Relaxed surfaces of LaNb7O19 (P321)

Miller indices refer to the conventional cell with roughly a = 6.3 Å, c = 20.1 Å. A slab's termination, or an adsorbate's site, needn't be the most stable one. Unless it was free, the lattice is the bulk crystal's, which may come from another functional.

A (10-10) slab (4 La, 28 Nb and 76 O atoms), relaxed in r2SCAN with the first 40 atoms held:
108
Lattice="6.2546 0 0 0 20.1109 0 0 0 25.7902" pbc="T T F"
O 2.368 0 11.503
O 3.896 6.179 11.515
O 3.887 10.055 11.503
O 3.893 13.932 11.516
O 0 0.454 11.992
La 0 3.09 11.992
O 0 5.74 11.992
O 0 10.278 11.992
O 0 13.718 11.992
Nb 0 16.921 11.992
Nb 4.238 0 12.111
Nb 2.003 6.282 12.129
Nb 2.004 10.055 12.132
Nb 2.007 13.829 12.132
O 1.726 8.108 12.237
O 1.619 15.903 12.218
O 4.673 18.216 12.242
O 2.053 12.002 12.425
O 2.123 4.208 12.509
O 4.134 1.895 12.554
O 1.007 18.216 13.237
O 5.25 15.903 13.282
O 5.18 8.108 13.365
O 1.546 1.895 13.548
O 4.746 4.208 13.573
O 4.853 12.002 13.553
Nb 1.111 0 13.679
Nb 5.134 6.282 13.659
Nb 5.132 10.055 13.659
Nb 5.13 13.829 13.661
Nb 3.127 3.19 13.798
O 3.127 6.393 13.798
O 3.127 9.833 13.798
O 3.127 14.371 13.798
La 3.127 17.021 13.798
O 3.127 19.657 13.798
O 5.495 0 14.288
O 0.766 6.179 14.274
O 0.76 10.055 14.287
O 0.768 13.932 14.275
O 1.967 15.57 7.604
O 5.155 1.822 7.73
O 4.454 18.398 7.673
O 1.358 4.233 7.825
O 2.058 8.112 7.828
O 1.906 11.976 7.755
O 6.147 6.349 8.278
O 0.025 9.871 8.274
O 0.308 19.635 8.337
Nb 4.443 20.082 8.332
Nb 1.856 6.34 8.37
Nb 1.869 10.131 8.368
Nb 1.983 13.887 8.37
O 6.151 14.414 8.414
La 0.093 16.862 8.379
Nb 0.089 3.09 8.548
O 2.673 0.125 8.891
O 3.667 6.054 8.904
O 3.781 10.037 8.913
O 3.739 13.911 8.948
O 0.849 1.99 9.848
O 5.498 4.104 9.833
O 5.566 12.004 9.94
Nb 5.311 6.315 10.032
Nb 5.282 10.071 10.044
Nb 5.377 13.827 10.116
Nb 0.965 20 10.056
O 1.432 6.271 10.191
O 1.551 10.197 10.186
O 1.481 13.911 10.211
O 4.908 20.085 10.182
O 5.515 8.107 10.293
O 5.596 15.981 10.46
O 0.753 18.142 10.455
O 3.88 1.969 15.335
O 2.469 4.13 15.33
O 2.388 12.003 15.497
O 1.781 0.026 15.608
O 4.608 6.199 15.58
O 4.678 9.914 15.604
O 4.559 13.84 15.599
Nb 4.092 0.111 15.734
Nb 2.249 6.284 15.674
Nb 2.154 10.04 15.746
O 2.439 8.106 15.85
Nb 2.184 13.796 15.758
O 3.976 18.121 15.942
O 2.371 16.007 15.957
O 0.612 6.2 16.843
O 0.654 10.074 16.877
O 0.539 14.057 16.886
O 5.8 19.986 16.899
Nb 3.216 17.021 17.242
La 3.22 3.249 17.411
O 3.024 5.697 17.376
Nb 5.11 6.224 17.421
Nb 4.997 9.98 17.422
Nb 4.983 13.771 17.421
Nb 1.316 0.029 17.458
O 3.435 0.476 17.454
O 3.152 10.24 17.516
O 3.02 13.762 17.513
O 5.033 8.135 18.035
O 5.185 11.999 17.963
O 4.486 15.878 17.965
O 1.327 1.713 18.117
O 2.027 18.289 18.06
O 5.094 4.541 18.186

A (10-10) slab (4 La, 28 Nb and 76 O atoms), relaxed in r2SCAN with the first 54 atoms held:
108
Lattice="6.2546 0 0 0 20.1109 0 0 0 25.7902" pbc="T T F"
O 1.967 15.57 6.354
O 4.454 18.398 6.423
O 5.155 1.822 6.48
O 1.906 11.976 6.505
O 1.358 4.233 6.575
O 2.058 8.112 6.578
O 6.147 6.349 7.028
O 0.025 9.871 7.024
Nb 1.856 6.34 7.12
Nb 1.869 10.131 7.118
Nb 1.983 13.887 7.12
La 0.093 16.862 7.129
O 0.308 19.635 7.087
Nb 4.443 20.082 7.082
O 6.151 14.414 7.164
Nb 0.089 3.09 7.298
O 2.673 0.125 7.641
O 3.667 6.054 7.654
O 3.781 10.037 7.663
O 3.739 13.911 7.698
O 0.849 1.99 8.598
O 5.498 4.104 8.583
O 5.566 12.004 8.69
Nb 5.311 6.315 8.782
Nb 5.282 10.071 8.794
Nb 0.965 20 8.806
O 1.432 6.271 8.941
O 1.551 10.197 8.936
Nb 5.377 13.827 8.866
O 4.908 20.085 8.932
O 5.515 8.107 9.043
O 1.481 13.911 8.961
O 5.596 15.981 9.21
O 0.753 18.142 9.205
O 2.368 0 10.253
O 3.896 6.179 10.265
O 3.887 10.055 10.253
O 3.893 13.932 10.266
O 0 0.454 10.742
La 0 3.09 10.742
O 0 5.74 10.742
O 0 10.278 10.742
O 0 13.718 10.742
Nb 0 16.921 10.742
Nb 4.238 0 10.861
Nb 2.003 6.282 10.879
Nb 2.004 10.055 10.882
Nb 2.007 13.829 10.882
O 1.726 8.108 10.987
O 1.619 15.903 10.968
O 4.673 18.216 10.992
O 2.053 12.002 11.175
O 4.134 1.895 11.304
O 2.123 4.208 11.259
O 5.044 8.107 12.047
O 5.226 15.921 12.002
O 1.057 18.222 11.957
O 1.597 1.907 12.305
O 4.748 4.195 12.304
Nb 5.086 6.291 12.32
Nb 5.095 10.044 12.321
O 4.77 11.999 12.311
Nb 5.057 13.807 12.343
Nb 1.206 0.01 12.389
O 3.035 6.329 12.543
La 3.133 17.009 12.499
Nb 3.127 3.216 12.554
O 2.978 9.939 12.567
O 3.001 14.384 12.576
O 3.29 19.683 12.573
O 0.636 6.157 13.024
O 0.52 10.042 13.139
O 0.523 13.952 13.145
O 5.775 0.079 13.203
O 3.946 1.97 14.077
O 2.437 4.119 14.082
O 4.536 6.246 14.286
O 4.48 9.891 14.338
O 2.196 12.031 14.269
O 4.412 13.806 14.34
O 1.914 0.001 14.367
Nb 2.159 6.278 14.433
Nb 4.222 0.129 14.532
O 2.301 8.11 14.528
Nb 2.127 10.061 14.562
Nb 2.041 13.829 14.573
O 2.325 16.044 14.685
O 4.037 18.127 14.68
O 0.546 6.223 15.584
O 0.515 10.053 15.672
O 0.408 14.106 15.695
O 5.895 19.926 15.716
Nb 3.229 17.032 15.957
O 2.953 5.72 16.111
Nb 5.024 6.247 16.119
Nb 4.928 9.969 16.114
Nb 4.855 13.759 16.129
Nb 1.412 0.022 16.194
O 3.561 0.521 16.225
La 3.23 3.224 16.156
O 2.975 10.233 16.265
O 2.857 13.805 16.291
O 5.027 11.975 16.653
O 4.438 15.845 16.695
O 1.399 1.718 16.844
O 4.907 8.136 16.754
O 2.107 18.311 16.831
O 5.038 4.559 16.889

A (10-10) slab with CO added as an adsorbate (1 C, 4 La, 28 Nb and 77 O atoms), relaxed in r2SCAN with the first 54 atoms held:
110
Lattice="6.2546 0 0 0 20.1109 0 0 0 25.7902" pbc="T T F"
O 1.967 15.57 6.354
O 4.454 18.398 6.423
O 5.155 1.822 6.48
O 1.906 11.976 6.505
O 1.358 4.233 6.575
O 2.058 8.112 6.578
O 6.147 6.349 7.028
O 0.025 9.871 7.024
Nb 1.856 6.34 7.12
Nb 1.869 10.131 7.118
Nb 1.983 13.887 7.12
La 0.093 16.862 7.129
O 0.308 19.635 7.087
Nb 4.443 20.082 7.082
O 6.151 14.414 7.164
Nb 0.089 3.09 7.298
O 2.673 0.125 7.641
O 3.667 6.054 7.654
O 3.781 10.037 7.663
O 3.739 13.911 7.698
O 0.849 1.99 8.598
O 5.498 4.104 8.583
O 5.566 12.004 8.69
Nb 5.311 6.315 8.782
Nb 5.282 10.071 8.794
Nb 0.965 20 8.806
O 1.432 6.271 8.941
O 1.551 10.197 8.936
Nb 5.377 13.827 8.866
O 4.908 20.085 8.932
O 5.515 8.107 9.043
O 1.481 13.911 8.961
O 5.596 15.981 9.21
O 0.753 18.142 9.205
O 2.368 0 10.253
O 3.896 6.179 10.265
O 3.887 10.055 10.253
O 3.893 13.932 10.266
O 0 0.454 10.742
La 0 3.09 10.742
O 0 5.74 10.742
O 0 10.278 10.742
O 0 13.718 10.742
Nb 0 16.921 10.742
Nb 4.238 0 10.861
Nb 2.003 6.282 10.879
Nb 2.004 10.055 10.882
Nb 2.007 13.829 10.882
O 1.726 8.108 10.987
O 1.619 15.903 10.968
O 4.673 18.216 10.992
O 2.053 12.002 11.175
O 4.134 1.895 11.304
O 2.123 4.208 11.259
O 5.076 8.091 12.028
O 5.257 15.915 12.042
O 1.045 18.197 11.979
O 1.564 1.918 12.259
O 4.741 4.194 12.282
Nb 5.099 6.238 12.323
Nb 5.134 9.966 12.316
O 4.826 12.021 12.344
Nb 5.059 13.793 12.346
Nb 1.129 0.009 12.374
Nb 3.111 3.184 12.539
O 3.056 6.328 12.53
O 3.092 14.376 12.548
O 3.036 9.97 12.564
La 3.155 17.059 12.591
O 3.198 19.687 12.553
O 0.663 6.156 12.991
O 5.612 0.011 13.074
O 0.613 10.085 13.071
O 0.673 13.924 13.144
O 3.876 1.995 14.031
O 2.421 4.127 14.06
O 1.706 0.16 14.301
O 4.577 6.16 14.272
O 4.589 9.737 14.298
Nb 2.197 6.205 14.423
O 2.378 12.018 14.426
Nb 2.163 13.837 14.377
Nb 4.077 0.132 14.495
O 2.386 8.044 14.467
Nb 2.221 9.964 14.543
O 4.441 13.763 14.484
O 3.632 18.277 14.687
O 2.561 15.818 14.839
O 5.671 0.006 15.626
O 0.602 6.105 15.554
O 0.632 9.796 15.599
O 0.956 13.898 15.869
Nb 1.211 0.236 16.141
O 3.011 5.687 16.115
Nb 5.071 6.093 16.118
Nb 5.031 9.709 16.096
Nb 5.379 13.317 16.121
O 3.313 0.635 16.172
La 3.166 3.178 16.157
O 3.102 10.065 16.238
Nb 2.895 17.248 16.172
O 5.271 11.54 16.741
O 1.199 1.917 16.832
O 4.999 7.929 16.835
O 5.069 4.421 16.875
O 1.685 18.596 16.855
O 4.232 17.058 17.216
O 4.594 14.235 17.331
C 1.711 15.836 17.801
O 1.283 15.295 18.682

A (10-10) slab with CO added as an adsorbate (1 C, 4 La, 28 Nb and 77 O atoms), relaxed in r2SCAN with the first 54 atoms held:
110
Lattice="6.2546 0 0 0 20.1109 0 0 0 25.7902" pbc="T T F"
O 1.967 15.57 6.354
O 4.454 18.398 6.423
O 5.155 1.822 6.48
O 1.906 11.976 6.505
O 1.358 4.233 6.575
O 2.058 8.112 6.578
O 6.147 6.349 7.028
O 0.025 9.871 7.024
Nb 1.856 6.34 7.12
Nb 1.869 10.131 7.118
Nb 1.983 13.887 7.12
La 0.093 16.862 7.129
O 0.308 19.635 7.087
Nb 4.443 20.082 7.082
O 6.151 14.414 7.164
Nb 0.089 3.09 7.298
O 2.673 0.125 7.641
O 3.667 6.054 7.654
O 3.781 10.037 7.663
O 3.739 13.911 7.698
O 0.849 1.99 8.598
O 5.498 4.104 8.583
O 5.566 12.004 8.69
Nb 5.311 6.315 8.782
Nb 5.282 10.071 8.794
Nb 0.965 20 8.806
O 1.432 6.271 8.941
O 1.551 10.197 8.936
Nb 5.377 13.827 8.866
O 4.908 20.085 8.932
O 5.515 8.107 9.043
O 1.481 13.911 8.961
O 5.596 15.981 9.21
O 0.753 18.142 9.205
O 2.368 0 10.253
O 3.896 6.179 10.265
O 3.887 10.055 10.253
O 3.893 13.932 10.266
O 0 0.454 10.742
La 0 3.09 10.742
O 0 5.74 10.742
O 0 10.278 10.742
O 0 13.718 10.742
Nb 0 16.921 10.742
Nb 4.238 0 10.861
Nb 2.003 6.282 10.879
Nb 2.004 10.055 10.882
Nb 2.007 13.829 10.882
O 1.726 8.108 10.987
O 1.619 15.903 10.968
O 4.673 18.216 10.992
O 2.053 12.002 11.175
O 4.134 1.895 11.304
O 2.123 4.208 11.259
O 5.075 8.102 11.955
O 4.751 11.949 12.025
O 5.257 15.893 12.003
O 1.051 18.207 11.969
O 1.569 1.918 12.276
O 4.735 4.214 12.285
Nb 5.097 6.266 12.312
Nb 5.038 9.991 12.269
Nb 5.097 13.709 12.321
Nb 1.136 0.003 12.372
Nb 3.107 3.202 12.549
O 3.05 6.37 12.533
O 3.026 9.983 12.575
La 3.155 17.013 12.559
O 3.211 19.685 12.566
O 3.225 14.342 12.747
O 0.779 14.038 12.945
O 0.655 6.188 12.993
O 5.625 0.029 13.086
O 0.586 10.139 13.073
O 3.872 2.015 14.043
O 2.421 4.161 14.052
O 5.114 13.008 14.208
O 1.731 0.109 14.313
O 4.556 6.224 14.269
O 4.707 9.591 14.258
Nb 2.191 6.288 14.418
O 2.145 12.105 14.422
Nb 4.082 0.158 14.483
O 2.273 8.131 14.507
Nb 1.945 10.074 14.509
Nb 1.952 13.931 14.525
O 2.152 16.1 14.683
O 3.816 18.251 14.729
O 5.675 0.119 15.626
O 0.582 6.137 15.556
O 0.555 9.992 15.702
O 0.578 14.129 15.835
O 3.411 14.055 15.906
Nb 5.097 13.263 15.993
Nb 2.762 17.324 16.024
Nb 1.213 0.275 16.148
La 3.151 3.219 16.147
O 2.993 5.733 16.103
Nb 5.058 6.124 16.108
Nb 4.87 9.713 16.058
O 3.303 0.618 16.178
O 3.07 10.209 16.159
O 1.223 1.959 16.845
O 4.925 7.967 16.827
O 5.148 11.624 16.815
O 5.047 4.453 16.866
O 1.58 18.6 16.857
O 3.784 16.577 17.193
C 5.168 14.414 18.24
O 5.249 14.856 19.266

A (10-10) slab with CO added as an adsorbate (1 C, 4 La, 28 Nb and 77 O atoms), relaxed in r2SCAN with the first 54 atoms held:
110
Lattice="6.2546 0 0 0 20.1109 0 0 0 25.7902" pbc="T T F"
O 1.967 15.57 6.354
O 4.454 18.398 6.423
O 5.155 1.822 6.48
O 1.906 11.976 6.505
O 1.358 4.233 6.575
O 2.058 8.112 6.578
O 6.147 6.349 7.028
O 0.025 9.871 7.024
Nb 1.856 6.34 7.12
Nb 1.869 10.131 7.118
Nb 1.983 13.887 7.12
La 0.093 16.862 7.129
O 0.308 19.635 7.087
Nb 4.443 20.082 7.082
O 6.151 14.414 7.164
Nb 0.089 3.09 7.298
O 2.673 0.125 7.641
O 3.667 6.054 7.654
O 3.781 10.037 7.663
O 3.739 13.911 7.698
O 0.849 1.99 8.598
O 5.498 4.104 8.583
O 5.566 12.004 8.69
Nb 5.311 6.315 8.782
Nb 5.282 10.071 8.794
Nb 0.965 20 8.806
O 1.432 6.271 8.941
O 1.551 10.197 8.936
Nb 5.377 13.827 8.866
O 4.908 20.085 8.932
O 5.515 8.107 9.043
O 1.481 13.911 8.961
O 5.596 15.981 9.21
O 0.753 18.142 9.205
O 2.368 0 10.253
O 3.896 6.179 10.265
O 3.887 10.055 10.253
O 3.893 13.932 10.266
O 0 0.454 10.742
La 0 3.09 10.742
O 0 5.74 10.742
O 0 10.278 10.742
O 0 13.718 10.742
Nb 0 16.921 10.742
Nb 4.238 0 10.861
Nb 2.003 6.282 10.879
Nb 2.004 10.055 10.882
Nb 2.007 13.829 10.882
O 1.726 8.108 10.987
O 1.619 15.903 10.968
O 4.673 18.216 10.992
O 2.053 12.002 11.175
O 4.134 1.895 11.304
O 2.123 4.208 11.259
O 5.097 8.084 11.937
O 5.247 15.909 12.019
O 1.045 18.207 11.971
O 1.571 1.92 12.273
O 4.739 4.205 12.276
Nb 5.103 6.247 12.316
Nb 5.074 9.957 12.265
Nb 1.146 0.007 12.375
O 4.843 11.991 12.364
Nb 5.067 13.79 12.373
Nb 3.112 3.191 12.543
O 3.059 6.357 12.531
La 3.145 17.026 12.544
O 3.073 9.967 12.569
O 3.059 14.367 12.566
O 3.218 19.693 12.556
O 0.667 6.174 12.986
O 0.65 10.095 13.04
O 5.643 0.044 13.094
O 0.662 13.934 13.132
O 3.886 2.008 14.038
O 2.423 4.139 14.055
O 4.772 9.45 14.23
O 1.747 0.106 14.314
O 4.574 6.176 14.266
Nb 2.207 6.233 14.421
O 2.299 12.042 14.394
O 4.469 13.847 14.375
Nb 4.109 0.15 14.489
O 2.329 8.08 14.493
Nb 2.019 10.001 14.497
Nb 2.13 13.854 14.458
O 2.366 15.959 14.719
O 3.799 18.255 14.663
O 0.604 6.085 15.548
O 5.705 0.014 15.637
O 0.626 9.892 15.678
O 0.664 14.029 15.754
Nb 4.938 9.636 16.012
Nb 2.91 17.259 16.023
O 3.015 5.698 16.11
Nb 5.075 6.066 16.108
O 3.143 10.149 16.136
Nb 5.191 13.376 16.117
Nb 1.24 0.196 16.156
O 3.348 0.614 16.173
La 3.144 3.169 16.16
O 5.245 11.621 16.506
O 3.173 13.853 16.461
O 5.065 4.389 16.848
O 4.973 7.906 16.824
O 1.716 18.544 16.848
O 1.235 1.878 16.856
O 4.128 16.615 17.045
C 3.832 13.985 17.663
O 3.384 14.234 18.73

A (10-10) slab with CO added as an adsorbate (1 C, 4 La, 28 Nb and 77 O atoms), relaxed in r2SCAN with the first 54 atoms held:
110
Lattice="6.2546 0 0 0 20.1109 0 0 0 25.7902" pbc="T T F"
O 1.967 15.57 6.354
O 4.454 18.398 6.423
O 5.155 1.822 6.48
O 1.906 11.976 6.505
O 1.358 4.233 6.575
O 2.058 8.112 6.578
O 6.147 6.349 7.028
O 0.025 9.871 7.024
Nb 1.856 6.34 7.12
Nb 1.869 10.131 7.118
Nb 1.983 13.887 7.12
La 0.093 16.862 7.129
O 0.308 19.635 7.087
Nb 4.443 20.082 7.082
O 6.151 14.414 7.164
Nb 0.089 3.09 7.298
O 2.673 0.125 7.641
O 3.667 6.054 7.654
O 3.781 10.037 7.663
O 3.739 13.911 7.698
O 0.849 1.99 8.598
O 5.498 4.104 8.583
O 5.566 12.004 8.69
Nb 5.311 6.315 8.782
Nb 5.282 10.071 8.794
Nb 0.965 20 8.806
O 1.432 6.271 8.941
O 1.551 10.197 8.936
Nb 5.377 13.827 8.866
O 4.908 20.085 8.932
O 5.515 8.107 9.043
O 1.481 13.911 8.961
O 5.596 15.981 9.21
O 0.753 18.142 9.205
O 2.368 0 10.253
O 3.896 6.179 10.265
O 3.887 10.055 10.253
O 3.893 13.932 10.266
O 0 0.454 10.742
La 0 3.09 10.742
O 0 5.74 10.742
O 0 10.278 10.742
O 0 13.718 10.742
Nb 0 16.921 10.742
Nb 4.238 0 10.861
Nb 2.003 6.282 10.879
Nb 2.004 10.055 10.882
Nb 2.007 13.829 10.882
O 1.726 8.108 10.987
O 1.619 15.903 10.968
O 4.673 18.216 10.992
O 2.053 12.002 11.175
O 4.134 1.895 11.304
O 2.123 4.208 11.259
O 5.218 15.927 12.016
O 1.044 18.208 11.974
O 5.077 8.085 12.099
Nb 5.001 6.285 12.231
O 4.763 4.204 12.344
Nb 5.116 10.081 12.312
O 4.77 12.009 12.327
Nb 5.064 13.822 12.333
Nb 1.197 0.004 12.35
O 1.573 1.927 12.369
O 3.04 6.339 12.544
La 3.121 16.986 12.479
Nb 3.146 3.177 12.58
O 3.006 9.865 12.584
O 2.999 14.375 12.579
O 3.263 19.679 12.574
O 0.593 6.149 13.095
O 0.547 9.992 13.124
O 5.736 0.059 13.187
O 0.52 13.951 13.156
O 3.898 1.944 14.062
O 2.553 4.198 14.208
Nb 2.014 6.22 14.276
O 4.483 10.087 14.348
O 2.161 11.995 14.312
O 4.538 6.347 14.392
O 4.385 13.824 14.353
O 1.853 20.041 14.357
Nb 4.202 0.045 14.465
Nb 2.206 10.032 14.539
O 2.188 8.001 14.616
Nb 2.056 13.806 14.557
O 2.285 16.037 14.681
O 4.013 18.085 14.684
O 0.526 10.086 15.661
O 0.382 14.068 15.701
O 5.848 19.838 15.723
O 0.821 5.865 15.832
Nb 3.198 16.989 15.952
Nb 5.267 6.404 16.076
Nb 4.99 10.12 16.116
Nb 4.846 13.819 16.135
O 3.5 0.515 16.186
La 3.152 2.902 16.156
Nb 1.357 20.033 16.159
O 2.986 10.059 16.267
O 2.824 13.818 16.289
O 5.047 8.161 16.724
O 4.977 12.003 16.722
O 4.444 15.83 16.706
O 1.293 1.664 16.831
O 2.065 18.263 16.832
O 4.326 5.05 16.866
O 5.047 2.549 18.184
C 5.986 3.219 18.354
O 0.644 3.896 18.569

A (10-10) slab (4 La, 28 Nb and 76 O atoms), relaxed in r2SCAN with the first 54 atoms held:
108
Lattice="6.2546 0 0 0 20.1109 0 0 0 25.7902" pbc="T T F"
O 1.967 15.57 6.354
O 4.454 18.398 6.423
O 5.155 1.822 6.48
O 1.906 11.976 6.505
O 1.358 4.233 6.575
O 2.058 8.112 6.578
O 6.147 6.349 7.028
O 0.025 9.871 7.024
Nb 1.856 6.34 7.12
Nb 1.869 10.131 7.118
Nb 1.983 13.887 7.12
La 0.093 16.862 7.129
O 0.308 19.635 7.087
Nb 4.443 20.082 7.082
O 6.151 14.414 7.164
Nb 0.089 3.09 7.298
O 2.673 0.125 7.641
O 3.667 6.054 7.654
O 3.781 10.037 7.663
O 3.739 13.911 7.698
O 0.849 1.99 8.598
O 5.498 4.104 8.583
O 5.566 12.004 8.69
Nb 5.311 6.315 8.782
Nb 5.282 10.071 8.794
Nb 0.965 20 8.806
O 1.432 6.271 8.941
O 1.551 10.197 8.936
Nb 5.377 13.827 8.866
O 4.908 20.085 8.932
O 5.515 8.107 9.043
O 1.481 13.911 8.961
O 5.596 15.981 9.21
O 0.753 18.142 9.205
O 2.368 0 10.253
O 3.896 6.179 10.265
O 3.887 10.055 10.253
O 3.893 13.932 10.266
O 0 0.454 10.742
La 0 3.09 10.742
O 0 5.74 10.742
O 0 10.278 10.742
O 0 13.718 10.742
Nb 0 16.921 10.742
Nb 4.238 0 10.861
Nb 2.003 6.282 10.879
Nb 2.004 10.055 10.882
Nb 2.007 13.829 10.882
O 1.726 8.108 10.987
O 1.619 15.903 10.968
O 4.673 18.216 10.992
O 2.053 12.002 11.175
O 4.134 1.895 11.304
O 2.123 4.208 11.259
O 5.075 8.105 11.954
O 4.743 11.95 11.978
O 5.247 15.887 11.993
O 1.048 18.204 11.971
O 1.566 1.919 12.277
O 4.734 4.217 12.285
Nb 5.096 6.264 12.312
Nb 5.039 9.986 12.274
Nb 5.087 13.695 12.308
Nb 1.131 0.003 12.374
O 3.049 6.374 12.533
Nb 3.106 3.2 12.55
O 3.026 9.996 12.579
La 3.155 17.018 12.566
O 3.207 19.683 12.566
O 3.218 14.321 12.751
O 0.653 6.188 12.992
O 0.743 14.039 12.979
O 5.618 0.027 13.082
O 0.581 10.156 13.074
O 3.866 2.014 14.04
O 2.421 4.165 14.051
O 5.112 12.873 14.192
O 1.722 0.11 14.313
O 4.556 6.228 14.267
O 4.709 9.582 14.262
Nb 2.189 6.29 14.418
O 2.134 12.123 14.449
Nb 4.073 0.155 14.485
O 2.263 8.136 14.499
Nb 1.943 10.078 14.514
Nb 1.93 13.948 14.543
O 2.137 16.089 14.683
O 3.795 18.253 14.732
O 5.665 0.123 15.623
O 0.581 6.137 15.555
O 0.552 9.994 15.702
Nb 5.091 13.215 15.936
O 0.537 14.125 15.858
O 3.445 14.076 15.888
Nb 2.737 17.329 16.037
Nb 1.203 0.286 16.149
La 3.147 3.218 16.147
O 2.992 5.741 16.102
Nb 5.057 6.126 16.109
Nb 4.868 9.712 16.065
O 3.293 0.629 16.175
O 3.064 10.204 16.156
O 1.212 1.972 16.841
O 4.926 7.966 16.832
O 5.136 11.61 16.832
O 5.043 4.454 16.862
O 1.568 18.623 16.868
O 3.762 16.6 17.198

A (10-10) slab with H added as an adsorbate (1 H, 4 La, 28 Nb and 76 O atoms, net moment 1 μB), relaxed in RPBE with the first 74 atoms held:
109
Lattice="6.3563 0 0 0 20.3192 0 0 0 25.9427" pbc="T T F"
O 1.805 5.949 5.788
O 0.759 3.295 6.007
O 1.993 15.823 6.342
O 1.955 12.305 6.413
O 4.447 18.354 6.43
O 4.736 1.559 6.486
O 2.283 8.68 6.456
O 0.051 10.146 7.038
Nb 2.395 6.878 7.097
Nb 1.872 10.479 7.118
Nb 2.033 14.161 7.125
La 0.056 17.124 7.142
O 0.157 19.713 7.139
Nb 4.375 20.058 7.134
Nb 6.013 2.835 7.236
O 6.284 14.591 7.193
O 4.214 6.333 7.498
O 3.89 10.408 7.683
O 3.832 14.156 7.702
O 2.566 20.171 7.676
O 5.643 4.285 8.511
O 0.62 1.875 8.612
O 1.367 6.398 8.737
Nb 5.313 10.272 8.811
O 5.671 12.192 8.786
Nb 0.955 20.183 8.85
O 5.611 8.192 8.921
Nb 5.438 14.041 8.872
Nb 5.454 6.366 8.975
O 1.666 10.385 8.98
O 1.569 14.1 9.012
O 4.845 20.21 8.992
O 5.672 16.151 9.267
O 0.726 18.307 9.29
O 2.422 0 10.279
O 3.943 6.225 10.29
O 3.936 10.16 10.282
O 3.939 14.094 10.292
O 0 0.451 10.804
La 0 3.095 10.804
O 0 5.833 10.804
O 0 10.308 10.804
O 0 13.897 10.804
Nb 0 17.1 10.804
Nb 4.292 0 10.899
Nb 2.059 6.334 10.921
Nb 2.053 10.16 10.917
Nb 2.047 13.985 10.914
O 1.821 8.184 11.04
O 1.642 16.086 11.041
O 4.745 18.412 11.053
O 2.063 12.135 11.18
O 2.152 4.233 11.335
O 4.2 1.907 11.368
O 5.33 16.086 12.108
O 1.022 18.412 12.075
O 5.241 8.184 12.263
O 1.567 1.907 12.389
O 4.82 4.233 12.402
O 4.999 12.135 12.403
Nb 1.114 0 12.544
Nb 5.226 6.334 12.529
Nb 5.231 10.16 12.525
Nb 5.238 13.985 12.522
Nb 3.178 3.219 12.639
O 3.178 6.422 12.639
O 3.178 10.011 12.639
O 3.178 14.486 12.639
La 3.178 17.224 12.639
O 3.178 19.868 12.639
O 5.6 0 13.164
O 0.761 6.225 13.151
O 0.758 10.16 13.161
O 0.765 14.094 13.153
O 3.902 2.009 14.155
O 2.488 4.167 14.182
O 4.719 6.233 14.443
O 1.667 0.105 14.453
O 4.65 10.05 14.532
Nb 2.294 10.064 14.471
O 2.388 12.099 14.518
Nb 2.263 13.959 14.471
Nb 4.129 0.131 14.588
Nb 2.272 6.269 14.562
O 2.458 8.138 14.638
O 4.468 13.902 14.791
O 3.789 18.434 14.839
O 2.405 16.031 14.942
O 0.667 9.812 15.743
O 5.739 0.144 15.765
O 0.632 6.195 15.753
O 1.003 13.929 15.951
Nb 2.807 17.479 16.206
Nb 1.191 0.26 16.309
O 3.328 0.608 16.303
La 3.223 3.182 16.295
O 3.081 5.743 16.264
Nb 5.202 6.156 16.322
Nb 5.282 9.818 16.3
Nb 5.543 13.43 16.385
O 3.103 10.143 16.453
O 1.258 1.964 17.018
O 5.406 11.604 17.043
O 1.546 18.762 16.967
O 5.161 4.485 17.086
O 5.1 8.036 17.061
H 2.517 9.74 17.11
O 3.892 16.983 17.437
O 5.023 14.359 17.725
